Triclinic Ag6Ga4Al2Se9S3 from first principles

Ag6Ga4Al2Se9S3 was modelled from Ag3Ga2AlSe6 (I-4; itself a constructed crystal) by replacing 25% of the Se by S in an ordered pattern.

Method
We optimised the atoms and lattice with plane-wave r2SCAN in VASP. We then ran the hybrid HSE06 (VASP) on the result.

Computing times, on virtual CPUs of a shared Intel Xeon server
Method | k-points | One run
r2SCAN (VASP) | 4×4×4 | 5.8 min on 16 CPUs
HSE06 (VASP) | 2×2×2 | 10 min on 16 CPUs
One run is the wall time to compute the 24-atom cell from scratch, at fixed geometry with those k-points, plus any analysis of its bands, orbitals and charges, which differs between methods.

The formation energy's elemental references include the S8 molecule.

Structure
The crystal is triclinic (P1). Its primitive cell in extended XYZ format, in Å:
24
Lattice="0.0001 -5.9977 -0.0014 -5.8799 0.0001 -0.0126 2.9047 -3.0031 -16.1856" pbc="T T T"
Al -0.051 -3.026 -13.482
Al -0.026 -3.027 -2.678
Ga -2.926 -3.013 -0.012
Ga -2.973 -6.009 -8.094
Ga -2.956 -3.009 -10.81
Ga 0.003 -6.015 -5.402
S -1.49 -4.178 -12.162
S -1.462 -4.183 -1.359
S -4.426 -7.199 -6.756
Se -1.299 -1.576 -4.098
Se 1.441 -7.685 -12.173
Se -4.594 -4.563 -3.971
Se -1.327 -7.58 -14.907
Se -4.415 -1.689 -1.376
Se 1.263 -4.562 -14.762
Se 1.601 -4.57 -9.52
Se -1.49 -4.664 -6.74
Se -1.648 -7.561 -9.387
Ag -0.187 -5.988 -0.12
Ag 0.176 -2.987 -7.982
Ag -3.148 -2.972 -5.49
Ag -0.22 -5.991 -10.941
Ag -2.765 -5.977 -13.395
Ag -2.746 -5.977 -2.588

Properties
Property | Method and value
Band gap (eV) | r2SCAN gives 1.32, HSE06 gives 1.93
Formation energy (eV/atom) | r2SCAN gives −0.636
Volume per atom (Å³) | r2SCAN gives 23.79
Harmonic-mean electron mass (m_e) | r2SCAN gives 0.147

In r2SCAN the gap is direct; the valence edge is mainly Se p and Ag d; the conduction edge is mainly Se s, Ga s and Ag s. PBEsol in the program VASP disagrees on the band gap, giving 0.72 eV.

Stability
At 0 K, the machine-learned potential PET-OMat-S+D3(BJ) finds no imaginary vibration at the zone centre.